Relaxed structures: Fm-3m Ag(111) on Cmce FeSi2(110)

14 cells of Ag(111) on 2 of FeSi2(110), with [2-1-1] along [1-1-2]; the film is strained by +0.2% and −4.7% in the plane and +2.0% along its normal. The learned potential PET-MAD placed the film on the substrate, for up to three pairs of terminations. DFT then relaxed up to 6 Å on each side of the interface, with the rest of the substrate held and the rest of the film rigid, and the same atoms of each slab alone.

The interface (Ag70Fe64Si128), relaxed in r2SCAN+rVV10:
262
Lattice="6.2298 7.7428 0 -6.2298 7.7428 0 0 0 48" pbc="T T F"
Si -1.435 2.154 6.807
Si 1.731 3.487 6.844
Si -1.435 9.897 6.807
Si 1.731 11.23 6.844
Si -4.223 7.396 7.005
Si 2.007 7.396 7.005
Si -1.052 5.646 7.134
Si -1.052 13.388 7.134
Fe 0.629 1.52 7.401
Fe 0.629 9.262 7.401
Fe -1.962 7.782 7.525
Fe 4.267 7.782 7.525
Fe -2.488 3.915 7.872
Fe -2.488 11.658 7.872
Fe 1.194 5.393 7.992
Fe 1.194 13.135 7.992
Si -3.396 9.511 8.126
Si 2.834 9.511 8.126
Si -0.211 3.582 8.306
Si -0.211 11.325 8.306
Si 0.032 7.351 8.543
Si 0.032 15.094 8.543
Si -2.948 6.026 8.662
Si 3.282 6.026 8.662
Si 0.871 1.771 9.674
Si 0.871 9.514 9.674
Si -2.097 8.123 9.774
Si 4.133 8.123 9.774
Si -1.893 4.256 10.05
Si -1.893 11.999 10.05
Si 1.305 5.977 10.194
Si 1.305 13.72 10.194
Fe -3.259 10.154 10.371
Fe 2.971 10.154 10.371
Fe 0.382 3.868 10.518
Fe 0.382 11.611 10.518
Fe -0.121 7.742 10.891
Fe 6.109 7.742 10.891
Fe -2.716 6.281 11.035
Fe 3.514 6.281 11.035
Si -1.033 2.113 11.162
Si -1.033 9.856 11.162
Si -4.082 8.116 11.312
Si 2.148 8.116 11.312
Si 2.365 4.253 11.608
Si 2.365 11.996 11.608
Si -0.609 5.629 11.69
Si -0.609 13.372 11.69
Si -2.984 9.857 12.684
Si 3.246 9.857 12.684
Si 0.268 3.487 12.781
Si 0.268 11.229 12.781
Si -5.738 7.358 13.066
Si 0.492 7.358 13.066
Si -2.561 5.629 13.223
Si 3.669 5.629 13.223
Fe -0.879 1.452 13.355
Fe -0.879 9.195 13.355
Fe -3.467 7.743 13.498
Fe 2.763 7.743 13.498
Fe 2.25 3.871 13.902
Fe 2.25 11.614 13.902
Fe -0.338 5.323 14.045
Fe -0.338 13.066 14.045
Si 1.344 1.758 14.177
Si 1.344 9.5 14.177
Si -1.709 3.487 14.334
Si -1.709 11.229 14.334
Si -1.486 7.358 14.618
Si 4.744 7.358 14.618
Si -4.463 5.985 14.716
Si 1.767 5.985 14.716
Si -0.608 1.758 15.71
Si -0.608 9.5 15.71
Si -3.585 8.128 15.807
Si 2.644 8.128 15.807
Si -3.362 4.256 16.092
Si 2.868 4.256 16.092
Si -0.185 5.985 16.249
Si -0.185 13.728 16.249
Fe 1.497 2.42 16.381
Fe 1.497 10.162 16.381
Fe -1.091 3.871 16.524
Fe -1.091 11.614 16.524
Fe -1.604 7.743 16.927
Fe 4.626 7.743 16.927
Fe -4.191 6.291 17.071
Fe 2.038 6.291 17.071
Si -2.51 9.857 17.203
Si 3.72 9.857 17.203
Si -5.563 8.128 17.36
Si 0.667 8.128 17.36
Si 0.89 4.256 17.645
Si 0.89 11.999 17.645
Si -2.087 5.629 17.742
Si 4.143 5.629 17.742
Si -4.462 9.857 18.736
Si 1.768 9.857 18.736
Si -1.209 3.487 18.833
Si -1.209 11.229 18.833
Si -0.986 7.358 19.118
Si 5.244 7.358 19.118
Si -4.039 5.629 19.275
Si 2.191 5.629 19.275
Fe -2.357 9.195 19.407
Fe 3.873 9.195 19.407
Fe -4.944 7.743 19.55
Fe 1.285 7.743 19.55
Fe 0.772 3.871 19.953
Fe 0.772 11.614 19.953
Fe -1.815 5.323 20.097
Fe -1.816 13.066 20.097
Si -0.134 1.758 20.229
Si -0.134 9.5 20.229
Si -3.187 11.229 20.386
Si 3.043 11.229 20.386
Si -2.963 7.358 20.671
Si 3.267 7.358 20.671
Si 0.289 5.985 20.768
Si 0.289 13.728 20.768
Si -2.086 9.5 21.762
Si 4.144 9.5 21.762
Si -5.063 8.128 21.859
Si 1.167 8.128 21.859
Si 1.39 4.256 22.144
Si 1.39 11.999 22.144
Si -1.663 5.985 22.301
Si 4.567 5.985 22.301
Fe 0.019 2.42 22.433
Fe 0.019 10.162 22.433
Fe -2.568 3.871 22.576
Fe -2.568 11.614 22.576
Fe -3.082 7.743 22.98
Fe 3.148 7.743 22.98
Fe 0.561 6.291 23.123
Fe 0.56 14.034 23.123
Si -3.987 9.857 23.255
Si 2.242 9.857 23.255
Si -0.811 8.128 23.412
Si 5.419 8.128 23.412
Si -0.587 4.256 23.697
Si -0.587 11.999 23.697
Si -3.565 5.629 23.794
Si 2.665 5.629 23.794
Si 0.284 2.111 24.784
Si 0.284 9.861 24.786
Si -2.686 3.482 24.879
Si -2.685 11.235 24.883
Si -2.467 7.365 25.167
Si 3.766 7.36 25.174
Si 0.72 5.632 25.321
Si 0.712 13.373 25.329
Fe -3.839 9.199 25.462
Fe 2.391 9.198 25.464
Fe 6.032 7.743 25.616
Fe -0.19 7.751 25.601
Fe -0.706 3.872 25.992
Fe -0.707 11.619 26.013
Fe -3.288 5.325 26.14
Fe 2.94 5.331 26.159
Si -1.626 9.498 26.292
Si 4.615 9.494 26.296
Si 1.572 3.483 26.429
Si 1.573 11.229 26.438
Si -4.454 7.367 26.726
Si 1.784 7.365 26.726
Si -1.179 5.992 26.798
Si -1.187 13.736 26.844
Si -3.612 9.487 27.827
Si 2.644 9.488 27.826
Si -0.312 8.144 27.919
Si 5.911 8.132 27.966
Si -0.084 4.196 28.153
Si -0.083 11.926 28.193
Si -3.117 6.013 28.328
Si 3.084 6.02 28.374
Fe -1.481 2.391 28.479
Fe -1.492 10.12 28.488
Fe 2.173 3.853 28.606
Fe 2.211 11.6 28.616
Fe -4.561 7.719 29.01
Fe 1.65 7.731 29.024
Fe -0.921 6.292 29.092
Fe -0.937 14.005 29.188
Si 0.735 9.857 29.346
Si 0.711 2.133 29.38
Si -2.305 8.129 29.425
Si 3.915 8.161 29.483
Si -1.999 4.312 29.614
Si -2.051 12.008 29.581
Si 1.186 13.34 29.605
Si 1.131 5.599 29.657
Ag -0.316 8.122 31.306
Ag -1.228 2.589 31.41
Ag -2.454 9.899 31.378
Ag 1.549 3.78 31.489
Ag 2.307 9.251 31.465
Ag -3.002 7.076 31.64
Ag -5.158 8.76 31.644
Ag 2.687 12.021 31.622
Ag -0.796 5.387 31.716
Ag 0.116 10.934 31.685
Ag 1.888 6.569 31.837
Ag 4.567 7.636 31.808
Ag -2.05 12.677 31.909
Ag 0.532 13.789 31.884
Ag -1.883 8.303 33.927
Ag 3.451 10.48 33.929
Ag -0.119 3.842 33.978
Ag 0.762 9.365 33.971
Ag -4.09 9.971 33.973
Ag -0.53 1.129 34.05
Ag 2.5 4.973 34.109
Ag -2.372 5.506 34.062
Ag 0.268 6.628 34.105
Ag -4.534 7.216 34.113
Ag 2.983 7.759 34.125
Ag -1.466 11.034 34.09
Ag 1.212 12.139 34.098
Ag -1.013 13.851 34.2
Ag 0.488 2.33 36.474
Ag -1.737 3.99 36.474
Ag 0.933 5.096 36.474
Ag -3.962 5.649 36.474
Ag 3.602 6.202 36.474
Ag -1.292 6.755 36.474
Ag 1.378 7.861 36.474
Ag -3.517 8.414 36.474
Ag 4.048 8.967 36.474
Ag -0.847 9.52 36.474
Ag 1.822 10.626 36.474
Ag -3.072 11.179 36.474
Ag -0.402 12.286 36.474
Ag 0.043 15.051 36.474
Ag -1.131 2.46 38.859
Ag 1.539 3.566 38.859
Ag -0.686 5.226 38.859
Ag 1.984 6.332 38.859
Ag -2.911 6.885 38.859
Ag 4.654 7.438 38.859
Ag -0.241 7.991 38.859
Ag -5.136 8.544 38.859
Ag 2.429 9.097 38.859
Ag -2.466 9.65 38.859
Ag 0.204 10.756 38.859
Ag 2.874 11.862 38.859
Ag -2.021 12.415 38.859
Ag 0.649 13.521 38.859
Ag -0.529 0.943 41.276
Ag -0.084 3.708 41.276
Ag 2.586 4.815 41.276
Ag -2.309 5.368 41.276
Ag 0.361 6.474 41.276
Ag -4.534 7.027 41.276
Ag 3.031 7.58 41.276
Ag -1.864 8.133 41.276
Ag 0.806 9.239 41.276
Ag -4.089 9.792 41.276
Ag 3.476 10.345 41.276
Ag -1.419 10.898 41.276
Ag 1.251 12.004 41.276
Ag -0.974 13.664 41.276

The strained slab of Fm-3m Ag(111) alone (Ag70), relaxed in r2SCAN+rVV10:
70
Lattice="6.2298 7.7428 0 -6.2298 7.7428 0 0 0 23.04" pbc="T T F"
Ag -1.214 2.658 6.749
Ag 1.455 3.764 6.748
Ag -3.439 4.317 6.749
Ag -0.769 5.423 6.748
Ag 1.9 6.529 6.749
Ag -2.995 7.082 6.749
Ag 4.57 7.635 6.749
Ag -0.325 8.188 6.749
Ag -5.219 8.741 6.749
Ag -2.55 9.847 6.749
Ag 0.12 10.954 6.749
Ag -2.105 12.613 6.749
Ag 0.565 13.719 6.749
Ag 2.345 9.294 6.75
Ag -0.599 1.126 9.138
Ag -0.154 3.892 9.139
Ag 2.516 4.997 9.138
Ag -2.379 5.551 9.138
Ag 0.291 6.657 9.138
Ag -4.604 7.21 9.139
Ag 2.961 7.763 9.139
Ag -1.934 8.316 9.139
Ag 0.736 9.422 9.139
Ag -4.16 9.975 9.139
Ag 3.406 10.528 9.139
Ag -1.489 11.081 9.138
Ag 1.181 12.187 9.139
Ag -1.044 13.846 9.139
Ag 0.454 2.353 11.521
Ag -1.77 4.012 11.521
Ag 0.899 5.119 11.521
Ag -3.995 5.672 11.521
Ag 3.569 6.225 11.521
Ag -1.325 6.778 11.521
Ag 1.345 7.884 11.521
Ag -3.55 8.437 11.521
Ag 4.014 8.99 11.521
Ag -0.88 9.543 11.521
Ag 1.789 10.649 11.521
Ag -3.105 11.202 11.521
Ag -0.436 12.308 11.521
Ag 0.01 15.074 11.521
Ag -1.164 2.483 13.907
Ag 1.506 3.589 13.907
Ag -0.719 5.248 13.907
Ag 1.95 6.354 13.907
Ag -2.944 6.908 13.907
Ag 4.62 7.46 13.907
Ag -0.274 8.014 13.907
Ag -5.169 8.567 13.907
Ag 2.395 9.12 13.907
Ag -2.499 9.673 13.907
Ag 0.171 10.779 13.907
Ag 2.841 11.885 13.907
Ag -2.054 12.438 13.907
Ag 0.616 13.544 13.907
Ag -0.562 0.966 16.323
Ag -0.117 3.731 16.323
Ag 2.553 4.837 16.323
Ag -2.342 5.391 16.323
Ag 0.328 6.497 16.323
Ag -4.567 7.05 16.323
Ag 2.998 7.603 16.323
Ag -1.897 8.156 16.323
Ag 0.773 9.262 16.323
Ag -4.122 9.815 16.323
Ag 3.443 10.368 16.323
Ag -1.452 10.921 16.323
Ag 1.218 12.027 16.323
Ag -1.007 13.686 16.323
